Relaxed surfaces of TaPbZr2C2 (P63/mmc)

Miller indices refer to the conventional cell with roughly a = 3.3 Å, c = 19.7 Å. A slab's termination, or an adsorbate's site, needn't be the most stable one. Unless it was free, the lattice is the bulk crystal's, which may come from another functional.

A (10-12) slab (16 C, 8 Pb, 8 Ta and 16 Zr atoms), relaxed in r2SCAN with the first 18 atoms held:
48
Lattice="3.3274 0 0 0 20.6749 0 0 0 28.3582" pbc="T T F"
C 0 19.738 12.223
Zr 1.664 10.549 12.556
Ta 0 7.928 12.795
Ta 1.664 18.265 12.795
Zr 1.664 5.306 13.035
C 0 16.792 13.368
Zr 1.664 15.376 13.957
C 1.664 8.865 14.068
Pb 1.664 2.357 14.179
Pb 0 12.695 14.179
C 0 6.187 14.29
Zr 0 20.351 14.401
C 1.664 18.935 14.99
Zr 0 9.746 15.323
Ta 1.664 7.124 15.563
Ta 0 17.462 15.563
Zr 0 4.503 15.802
C 1.664 15.989 16.135
Zr 1.664 6.985 7.773
Pb 1.664 3.94 8.093
C 0 7.916 8.866
Zr 0 1.17 8.983
C 1.664 20.43 9.436
Zr 0 6.005 10.25
Ta 0 19.102 10.229
Ta 1.664 8.612 10.264
C 1.664 17.581 10.588
Pb 1.664 13.463 11.217
Zr 0 16.211 11.166
Pb 0 3.2 11.258
C 0 9.673 11.349
C 1.664 6.969 11.558
Zr 1.664 0.549 11.677
Zr 0 14.503 16.682
C 0 8.083 16.8
C 1.664 5.379 17.009
Pb 0 1.589 17.141
Pb 1.664 11.852 17.101
Zr 1.664 19.516 17.192
C 0 18.146 17.77
Ta 0 6.44 18.094
Zr 1.664 9.047 18.109
Ta 1.664 16.625 18.129
C 0 15.297 18.922
Zr 1.664 13.882 19.375
C 1.664 7.136 19.492
Pb 0 11.112 20.265
Zr 0 8.067 20.585

A (0001) slab (4 C, 2 Pb, 2 Ta and 4 Zr atoms), relaxed in r2SCAN with the first 5 atoms held:
12
Lattice="3.3274 0 0 -1.6637 2.8816 0 0 0 32.3422" pbc="T T F"
Ta 0 0 12.464
C 1.664 0.961 13.719
Zr 0 1.921 14.914
Pb 0 0 17.428
Zr 0 1.921 19.941
Pb 0 0 7.29
Zr 1.664 0.961 10.016
C 0 1.921 11.202
C 1.664 0.961 21.123
Ta 0 0 22.371
C 0 1.921 23.645
Zr 1.664 0.961 24.808

A (10-10) slab (16 C, 8 Pb, 8 Ta and 16 Zr atoms), relaxed in r2SCAN with the first 24 atoms held:
48
Lattice="3.3274 0 0 0 19.8554 0 0 0 29.408" pbc="T T F"
C 1.664 1.255 12.303
C 1.664 8.673 12.303
Zr 1.664 12.378 12.303
Zr 1.664 17.405 12.303
Ta 0 0 13.263
Pb 0 4.964 13.263
Ta 0 9.928 13.263
Pb 0 14.892 13.263
Zr 1.664 2.451 14.224
Zr 1.664 7.477 14.224
C 1.664 11.183 14.224
C 1.664 18.6 14.224
C 0 1.255 15.184
C 0 8.673 15.184
Zr 0 12.378 15.184
Zr 0 17.405 15.184
Ta 1.664 0 16.145
Pb 1.664 4.964 16.145
Ta 1.664 9.928 16.145
Pb 1.664 14.892 16.145
Zr 0 2.451 17.105
Zr 0 7.477 17.105
C 0 11.183 17.105
C 0 18.6 17.105
Pb 0 4.964 7.32
Zr 1.664 2.378 8.622
Zr 1.664 7.549 8.622
C 0 1.134 9.462
C 0 8.794 9.462
Pb 1.664 4.964 10.219
Ta 1.664 0.074 10.584
Ta 1.664 9.854 10.584
Zr 0 2.535 11.381
Zr 0 7.393 11.381
C 0 11.227 11.358
C 0 18.556 11.358
C 1.664 1.299 18.05
C 1.664 8.629 18.05
Zr 1.664 12.462 18.027
Zr 1.664 17.321 18.027
Ta 0 10.002 18.824
Ta 0 19.782 18.824
Pb 0 14.892 19.189
C 1.664 11.062 19.946
C 1.664 18.721 19.946
Zr 0 12.306 20.786
Zr 0 17.477 20.786
Pb 1.664 14.892 22.088

A (10-16) slab (20 C, 10 Pb, 10 Ta and 20 Zr atoms), relaxed in r2SCAN:
60
Lattice="3.3274 0 0 0 26.3281 0 0 0 25.8658" pbc="T T F"
Pb 0 4.001 7.172
Zr 0 6.971 7.773
C 1.664 11.212 8.03
Zr 0 19.547 8.512
C 1.664 20.989 8.611
Ta 1.664 9.367 8.783
C 1.664 24.025 8.813
Ta 0 22.526 8.973
Zr 0 25.488 8.967
Zr 0 11.942 9.067
Pb 0 15.238 9.202
Pb 1.664 1.912 9.345
C 1.664 7.141 9.26
Zr 1.664 5.008 9.85
C 0 9.753 10.166
Zr 1.664 17.607 10.54
C 0 19.125 10.69
Ta 0 7.471 10.806
Ta 1.664 20.677 10.922
C 0 22.238 11.067
Zr 1.664 23.805 11.196
C 0 5.271 11.373
Pb 1.664 13.225 11.533
Zr 1.664 10.008 11.673
Pb 0 0.023 11.848
Zr 0 3.116 11.999
C 1.664 7.835 12.363
Zr 0 15.653 12.6
C 1.664 17.198 12.72
Ta 1.664 5.595 12.933
Ta 0 18.759 12.933
C 1.664 20.32 13.146
Zr 0 21.864 13.266
C 1.664 3.354 13.503
Zr 0 8.074 13.867
Pb 0 11.166 14.017
Zr 1.664 1.181 14.193
Pb 1.664 24.292 14.333
C 0 5.919 14.493
Zr 1.664 13.713 14.67
C 0 15.279 14.799
Ta 1.664 16.84 14.944
Ta 0 3.719 15.06
C 0 18.393 15.176
Zr 1.664 19.911 15.326
C 0 1.436 15.7
Zr 1.664 6.181 16.015
Pb 1.664 9.277 16.521
C 1.664 4.048 16.606
Pb 0 22.279 16.664
Zr 0 25.575 16.799
Zr 0 12.03 16.898
Ta 0 14.991 16.893
Ta 1.664 1.822 17.083
C 1.664 13.492 17.053
C 1.664 16.529 17.255
Zr 0 17.97 17.354
C 1.664 26.306 17.836
Zr 0 4.218 18.093
Pb 0 7.188 18.694

A (20-23) slab (32 C, 16 Pb, 16 Ta and 32 Zr atoms), relaxed in r2SCAN with the first 52 atoms held:
96
Lattice="3.3274 0 0 1.6637 40.6409 0 0 0 29.7169" pbc="T T F"
Zr 3.327 6.489 11.789
Zr 3.327 16.598 12.023
Zr 1.664 21.591 12.127
Ta 1.664 39.415 12.075
Pb 1.664 13.938 12.427
Zr 1.664 31.7 12.362
C 3.327 10.11 12.577
C 3.327 37.984 12.747
C 3.327 20.219 12.812
Ta 3.327 29.102 12.779
C 1.664 7.452 12.982
Pb 3.327 3.624 13.131
Zr 1.664 26.503 13.197
Zr 1.664 36.612 13.431
Zr 1.664 0.964 13.535
Ta 1.664 18.788 13.483
Zr 1.664 11.073 13.77
Pb 3.327 33.952 13.835
C 1.664 30.124 13.985
Ta 3.327 8.475 14.187
C 3.327 17.357 14.155
C 1.664 40.233 14.22
C 3.327 27.466 14.389
Pb 1.664 23.638 14.539
Zr 1.664 5.876 14.604
Zr 1.664 15.985 14.839
Zr 3.327 20.978 14.943
Ta 3.327 38.802 14.891
Pb 3.327 13.325 15.243
Zr 3.327 31.087 15.178
C 1.664 9.497 15.393
C 1.664 19.606 15.627
Ta 1.664 28.489 15.595
C 1.664 37.371 15.563
C 3.327 6.839 15.797
Pb 1.664 3.011 15.947
Zr 3.327 25.89 16.012
Zr 3.327 35.999 16.247
Ta 3.327 18.175 16.299
Zr 3.327 0.351 16.351
Zr 3.327 10.461 16.586
Pb 1.664 33.339 16.651
C 3.327 29.511 16.801
Ta 1.664 7.862 17.003
C 1.664 16.744 16.97
C 3.327 39.62 17.035
C 1.664 26.853 17.205
Zr 3.327 5.263 17.42
Pb 3.327 23.025 17.355
Zr 3.327 15.372 17.655
Ta 1.664 38.189 17.707
Zr 1.664 20.365 17.759
Pb 3.327 4.921 7.329
Zr 1.664 27.797 7.844
Zr 1.664 2.13 8.058
Pb 1.663 24.773 8.368
C 3.327 0.737 8.606
C 3.328 28.81 8.865
Zr 1.663 7.183 9.122
Zr 3.327 22.044 9.41
Ta 3.327 40.099 9.475
C 1.664 38.598 9.918
C 1.664 20.66 9.959
Pb 1.664 4.312 10.181
C 3.327 8.214 10.194
Ta 1.664 29.604 10.207
Zr 3.327 26.994 10.375
Zr 3.327 37.264 10.583
Zr 3.328 1.666 10.785
Pb 1.663 34.53 10.818
Ta 3.328 19.399 10.861
C 3.327 30.742 11.218
C 1.664 17.912 11.332
C 1.664 0.216 11.429
Ta 1.664 9.001 11.548
Pb 3.327 24.243 11.553
C 1.664 28.058 11.611
Zr 1.664 30.603 17.997
C 3.327 8.903 18.174
Pb 1.664 12.718 18.235
Ta 3.328 27.98 18.192
C 3.327 19.051 18.45
C 3.327 36.899 18.49
C 1.664 6.19 18.577
Ta 1.664 17.564 18.922
Zr 1.664 35.447 18.935
Zr 1.663 9.964 19.411
C 1.664 28.807 19.529
Ta 3.327 7.357 19.582
C 3.328 16.304 19.823
Pb 3.328 32.788 19.965
Zr 1.664 14.919 20.373
Zr 3.327 29.803 20.556
C 1.664 8.147 20.919
Pb 3.327 12.191 21.423
Zr 3.327 9.168 21.94

A (10-11) slab (16 C, 8 Pb, 8 Ta and 16 Zr atoms), relaxed in r2SCAN with the first 25 atoms held:
48
Lattice="3.3274 0 0 1.6637 20.0634 0 0 0 29.373" pbc="T T F"
Pb 1.664 14.323 11.778
C 3.327 10.515 12.196
Ta 1.664 19.236 12.491
C 1.664 7.893 12.786
Pb 3.327 4.085 13.203
Zr 1.664 11.56 13.318
C 3.327 17.856 13.261
Zr 1.664 1.46 13.793
Ta 3.327 8.997 13.916
Zr 1.664 16.535 14.04
Zr 1.664 6.434 14.515
C 3.327 0.139 14.572
Pb 3.327 13.909 14.629
C 1.664 10.101 15.047
Ta 3.327 18.822 15.342
C 3.327 7.479 15.637
Pb 1.664 3.671 16.055
C 1.664 17.442 16.113
Zr 3.327 11.146 16.17
Zr 3.327 1.046 16.645
Ta 1.664 8.583 16.768
Zr 3.327 16.121 16.891
Zr 3.327 6.02 17.367
C 3.327 19.788 17.424
Pb 1.664 13.496 17.481
Pb 3.328 4.949 7.313
Zr 1.664 2.214 8.236
C 3.327 0.871 8.889
Zr 1.664 7.307 8.976
Ta 3.327 19.724 9.85
C 3.327 8.402 9.982
Pb 1.664 4.524 10.196
C 1.664 18.257 10.397
Zr 3.327 1.953 11.001
Zr 3.327 16.985 11.164
Ta 1.664 9.308 11.257
C 1.664 0.559 11.746
Zr 3.328 6.755 11.693
C 3.327 9.706 17.86
Ta 1.663 18.376 18.006
C 1.664 7.028 18.456
Zr 1.664 10.863 19.01
C 3.327 17.166 18.992
Ta 3.327 8.268 19.373
Zr 1.664 15.805 19.602
C 1.663 9.157 20.644
Pb 3.328 13.206 20.798
Zr 3.326 10.245 21.589

A (10-13) slab (16 C, 8 Pb, 8 Ta and 16 Zr atoms), relaxed in r2SCAN with the first 21 atoms held:
48
Lattice="3.3274 0 0 1.6637 21.6557 0 0 0 28.4054" pbc="T T F"
C 1.664 16.67 11.94
Pb 1.664 12.503 12.221
Zr 3.327 15.191 12.344
Zr 1.664 4.171 12.784
Ta 3.327 6.802 12.882
Zr 1.664 9.432 12.979
Zr 1.664 20.068 13.42
Pb 1.664 1.1 13.542
C 3.327 18.589 13.823
C 3.327 4.884 14.142
Ta 1.664 17.054 14.203
C 1.664 7.569 14.263
C 3.327 15.52 14.582
Pb 3.327 11.353 14.863
Zr 1.664 14.041 14.986
Zr 3.327 3.021 15.426
Ta 1.664 5.651 15.524
Zr 3.327 8.282 15.621
Zr 3.327 18.918 16.062
Pb 1.664 21.606 16.184
C 1.664 17.438 16.465
Pb 1.664 3.453 7.691
Zr 1.664 6.506 7.781
Zr 3.328 0.595 8.25
C 3.328 20.793 8.532
C 3.327 7.296 8.982
Ta 1.664 19.376 9.161
C 3.328 17.832 9.313
Pb 3.328 13.604 9.434
Zr 1.664 16.398 9.704
Zr 3.327 5.223 10.108
Ta 1.664 7.809 10.454
Pb 3.328 2.317 10.75
Zr 3.328 21.294 10.853
C 1.664 19.748 11.223
C 1.664 6.011 11.529
Ta 3.327 18.207 11.625
C 3.327 8.722 11.669
C 1.664 3.724 16.722
Ta 3.327 15.93 16.655
C 3.327 6.455 16.881
C 1.663 14.509 17.288
Zr 3.327 13.048 17.55
Pb 1.663 10.272 17.764
Ta 3.327 4.633 17.931
Zr 1.663 7.204 18.311
C 1.663 5.071 19.411
Zr 3.327 5.834 20.596

A (10-14) slab (20 C, 10 Pb, 10 Ta and 20 Zr atoms), relaxed in r2SCAN:
60
Lattice="3.3274 0 0 0 22.9585 0 0 0 27.0309" pbc="T T F"
C 1.664 8.818 7.61
Zr 0 4.542 8.14
Pb 0 1.493 8.162
Pb 0 12.993 8.159
Zr 1.664 21.612 8.314
C 0 20.148 8.433
Zr 0 9.719 8.502
Ta 1.664 7.12 8.657
C 0 17.126 8.804
Ta 1.664 18.67 8.879
Zr 1.664 15.655 8.955
C 1.664 5 9.562
C 0 7.754 9.949
Zr 1.664 3.049 10.622
Pb 1.664 11.523 10.709
Zr 0 20.345 10.804
Pb 1.664 0.048 10.987
Ta 0 5.65 11.021
C 1.664 18.77 10.984
C 1.664 15.646 11.222
Ta 0 17.208 11.153
Zr 1.664 8.307 11.378
Zr 0 14.137 11.38
C 0 3.61 12.055
C 1.664 6.302 12.464
Zr 0 1.642 13.155
Zr 1.664 18.833 13.225
Pb 0 9.997 13.381
C 0 17.297 13.405
Ta 1.664 4.246 13.515
Ta 1.664 15.725 13.515
C 0 14.153 13.626
Pb 0 21.453 13.65
Zr 1.664 12.617 13.806
Zr 0 6.849 13.876
C 1.664 2.189 14.567
C 0 4.881 14.976
Zr 1.664 0.184 15.653
Zr 0 17.313 15.651
C 1.664 15.804 15.809
Ta 0 14.242 15.878
Ta 0 2.841 16.01
Pb 1.664 8.443 16.044
C 1.664 12.679 16.047
Zr 0 11.105 16.227
Pb 1.664 19.927 16.322
Zr 1.664 5.442 16.409
C 0 0.737 17.082
C 1.664 3.492 17.469
Zr 1.664 15.795 18.076
Ta 1.664 12.78 18.152
C 0 14.324 18.227
Ta 1.664 1.371 18.374
Zr 0 21.731 18.529
C 0 11.302 18.598
Zr 1.664 9.838 18.717
Zr 0 3.95 18.891
Pb 0 6.998 18.869
Pb 0 18.457 18.872
C 1.664 22.632 19.421

A (10-17) slab (24 C, 12 Pb, 12 Ta and 24 Zr atoms), relaxed in r2SCAN with the first 29 atoms held:
72
Lattice="3.3274 0 0 1.6637 28.304 0 0 0 28.1395" pbc="T T F"
C 3.327 18.524 11.828
Zr 3.327 2.507 11.986
Ta 1.664 20.09 12.048
Zr 1.664 9.368 12.11
C 3.327 21.655 12.269
Zr 1.664 23.178 12.447
C 1.664 7.16 12.606
Pb 1.664 12.5 12.554
Ta 1.664 4.911 13.059
C 1.664 2.661 13.512
Pb 3.327 25.625 13.564
Zr 3.327 14.948 13.671
C 1.664 16.471 13.849
Zr 1.664 0.453 14.008
Zr 3.327 7.314 14.132
Ta 3.327 18.036 14.07
C 1.664 19.601 14.29
Zr 3.327 21.124 14.469
C 3.327 5.107 14.627
Pb 3.327 10.447 14.575
Ta 3.327 2.857 15.08
C 3.327 0.608 15.534
Pb 1.664 23.572 15.586
Zr 1.664 12.894 15.692
C 3.327 14.417 15.87
Zr 1.664 26.704 16.029
Ta 1.664 15.982 16.091
Zr 1.664 5.261 16.153
C 3.327 17.547 16.312
Pb 3.327 3.752 7.163
Zr 1.664 21.105 7.656
C 3.327 22.557 7.811
Zr 3.327 6.663 7.997
Ta 1.664 24.084 8.235
C 3.327 25.597 8.171
Zr 1.664 27.051 8.492
C 1.664 10.931 8.683
Pb 1.664 1.502 9.161
Ta 1.664 9 9.186
C 1.664 6.719 9.48
Zr 3.327 19.026 9.641
Zr 3.327 11.53 9.802
C 1.664 20.522 9.816
Zr 1.664 4.533 9.934
Ta 3.327 22.095 10.086
Pb 3.327 14.718 10.279
C 1.664 23.67 10.288
Zr 3.327 25.249 10.525
C 3.327 9.239 10.599
Ta 3.327 6.923 11.042
C 3.327 4.689 11.471
Pb 1.664 27.789 11.461
Zr 1.664 16.997 11.671
Zr 1.664 19.061 16.487
C 1.664 3.072 16.654
Pb 1.664 8.384 16.834
Ta 1.664 0.838 17.092
C 3.327 26.825 17.54
Zr 3.327 11.045 17.658
Pb 3.327 21.356 17.862
C 1.664 12.508 18.012
Ta 3.327 14.025 17.955
Zr 3.327 3.232 18.187
Zr 3.327 24.534 18.34
C 1.664 15.574 18.362
Zr 3.327 17.026 18.477
C 3.327 1.043 18.657
Pb 3.327 6.327 18.947
Ta 1.664 27.065 18.953
C 1.664 25.134 19.459
Zr 1.664 1.098 20.134
Pb 1.664 4.017 20.928

A (10-15) slab (20 C, 10 Pb, 10 Ta and 20 Zr atoms), relaxed in r2SCAN with the first 24 atoms held:
60
Lattice="3.3274 0 0 1.6637 24.5322 0 0 0 26.4284" pbc="T T F"
Ta 3.327 8.035 11.114
Pb 1.664 13.745 11.697
Zr 1.664 10.583 11.776
C 3.327 5.891 11.932
C 1.664 21.035 12.24
Zr 3.327 22.567 12.165
C 1.664 17.875 12.32
Ta 3.327 19.455 12.28
Zr 3.327 16.343 12.396
C 1.664 8.487 12.629
Zr 3.327 3.795 12.784
Pb 3.327 0.633 12.863
Ta 1.664 6.343 13.446
Pb 3.327 12.053 14.029
Zr 3.327 8.89 14.108
C 1.664 4.199 14.264
Zr 1.664 20.874 14.497
Ta 1.664 17.763 14.612
C 3.327 19.343 14.572
Zr 1.664 14.651 14.728
C 3.327 16.183 14.653
C 3.327 6.794 14.961
Zr 1.664 2.103 15.117
Pb 3.327 23.473 15.195
Zr 1.664 1.257 7.607
C 1.664 24.301 7.551
C 1.664 21.216 7.685
Pb 3.327 4.17 7.81
Zr 3.327 19.763 7.784
Ta 3.327 22.804 7.857
Zr 3.327 7.231 8.133
C 1.664 11.565 8.126
Ta 1.664 9.738 8.929
Zr 3.327 12.328 9.14
Pb 3.327 15.551 9.086
C 1.664 7.533 9.593
C 3.327 22.718 9.948
Zr 1.664 24.306 9.931
C 3.327 19.566 9.999
Ta 1.664 21.139 10.015
Zr 1.664 18.037 10.067
C 3.327 10.213 10.296
Pb 1.664 2.442 10.407
Zr 1.664 5.484 10.442
Ta 3.327 4.68 15.763
Zr 1.664 7.221 16.457
C 3.327 2.481 16.585
Pb 1.664 10.357 16.663
Ta 3.327 16.136 16.769
Zr 3.327 19.16 16.843
C 1.664 17.682 16.93
Zr 3.327 13.14 16.969
C 1.664 14.623 17.071
C 1.664 5.151 17.27
Pb 1.664 21.738 17.726
Zr 3.327 0.366 17.765
Ta 1.664 2.957 17.941
Zr 3.327 5.456 18.726
C 1.664 1.143 18.769
Pb 3.327 8.468 19.029

A (1 0 -1 15) slab (36 C, 18 Pb, 18 Ta and 36 Zr atoms), relaxed in r2SCAN with the first 63 atoms held:
108
Lattice="3.3274 0 0 1.6637 47.5663 0 0 0 29.9571" pbc="T T F"
C 3.327 25.221 11.872
Ta 3.327 4.144 12.011
C 1.664 30.633 12.149
C 3.327 6.414 12.349
Pb 1.664 39.164 12.311
Zr 3.327 21.231 12.39
Zr 3.327 8.658 12.634
Ta 1.664 26.618 12.612
Zr 3.327 44.577 12.59
Zr 3.327 32.005 12.834
Pb 1.664 14.072 12.913
C 3.327 46.822 12.875
C 1.664 22.603 13.075
Ta 1.664 1.526 13.214
C 3.327 28.015 13.352
Pb 3.327 36.546 13.514
C 1.664 3.795 13.552
Zr 1.664 18.612 13.593
Zr 1.664 6.04 13.837
Ta 3.327 23.999 13.815
Zr 1.664 41.959 13.793
Zr 1.664 29.387 14.037
Pb 3.327 11.453 14.116
C 1.664 44.204 14.078
C 3.327 19.984 14.278
Ta 1.664 46.473 14.416
C 1.664 25.396 14.555
Pb 1.664 33.927 14.717
C 3.327 1.177 14.755
Zr 3.327 15.994 14.796
Zr 3.327 3.421 15.04
Ta 1.664 21.381 15.018
Zr 3.327 39.34 14.996
Zr 3.327 26.768 15.24
Pb 1.664 8.835 15.319
C 3.327 41.585 15.281
C 1.664 17.366 15.481
Ta 3.327 43.855 15.619
C 3.327 22.778 15.757
Pb 3.327 31.309 15.92
Zr 1.664 13.375 15.999
C 3.327 46.124 15.958
Zr 1.664 0.803 16.242
Ta 3.327 18.762 16.221
Zr 1.664 36.722 16.199
Zr 1.664 24.15 16.443
Pb 3.327 6.216 16.521
C 1.664 38.967 16.483
C 3.327 14.747 16.684
Ta 1.664 41.236 16.822
C 1.664 20.159 16.96
Pb 1.664 28.69 17.123
Zr 3.327 10.757 17.201
C 1.664 43.506 17.161
Ta 1.664 16.144 17.424
Zr 3.327 34.103 17.402
Zr 1.664 45.751 17.445
Zr 3.327 21.531 17.646
Pb 1.664 3.598 17.724
C 3.327 36.348 17.686
C 1.664 12.128 17.887
Ta 3.327 38.618 18.025
C 3.327 17.541 18.163
Pb 3.327 2.191 7.269
Zr 1.664 7.42 7.9
Pb 3.327 47.076 8.49
Zr 3.327 4.812 8.97
Pb 3.327 22.323 8.954
C 3.327 7.034 9.284
Ta 3.327 9.281 9.741
Pb 1.664 44.362 9.683
C 3.327 11.269 9.909
Zr 3.327 26.501 10.044
Zr 1.664 2.227 10.189
Pb 1.664 19.49 10.215
C 1.664 4.471 10.461
C 1.664 27.854 10.65
Ta 1.664 6.705 10.812
Pb 3.327 41.698 10.864
C 1.664 9.048 11.169
Zr 1.664 11.446 11.167
Zr 1.664 23.855 11.209
Zr 1.664 47.194 11.395
Pb 3.327 16.715 11.465
Ta 3.327 29.16 11.569
C 3.327 1.87 11.666
Zr 1.664 8.172 18.309
C 3.327 40.908 18.38
Ta 3.327 13.529 18.625
Zr 3.327 43.14 18.631
C 1.664 34.11 18.714
Zr 1.664 18.902 18.828
Pb 3.327 0.865 19.134
C 3.327 9.561 19.067
Ta 1.664 36.065 19.093
C 1.664 14.938 19.385
C 1.664 38.326 19.535
Zr 3.327 5.756 19.557
Ta 1.664 10.961 19.785
Zr 1.664 40.525 19.854
Zr 3.327 16.305 20.04
C 1.664 7.001 20.377
C 3.327 12.341 20.575
Ta 3.327 8.449 20.846
Zr 3.327 37.937 20.944
Zr 1.664 13.688 21.247
C 1.664 9.737 21.77
Zr 3.327 11.049 22.402
